Relaxed crystal structures

CsSmSe2 (R-3m), relaxed in r2SCAN:
{"group": "R-3m", "cell": {"a": 4.328, "c": 25.152}, "sites": [["Cs", "3a", 0, 0, 0], ["Sm", "3b", 0, 0, 0.5], ["Se", "6c", 0, 0, 0.2296]]}

CsSmSe2 (P63/mmc), relaxed in r2SCAN:
{"group": "P6_3/mmc", "cell": {"a": 4.326, "c": 16.745}, "sites": [["Cs", "2d", "1/3", "2/3", 0.75], ["Sm", "2a", 0, 0, 0], ["Se", "4f", "1/3", "2/3", 0.0946]]}
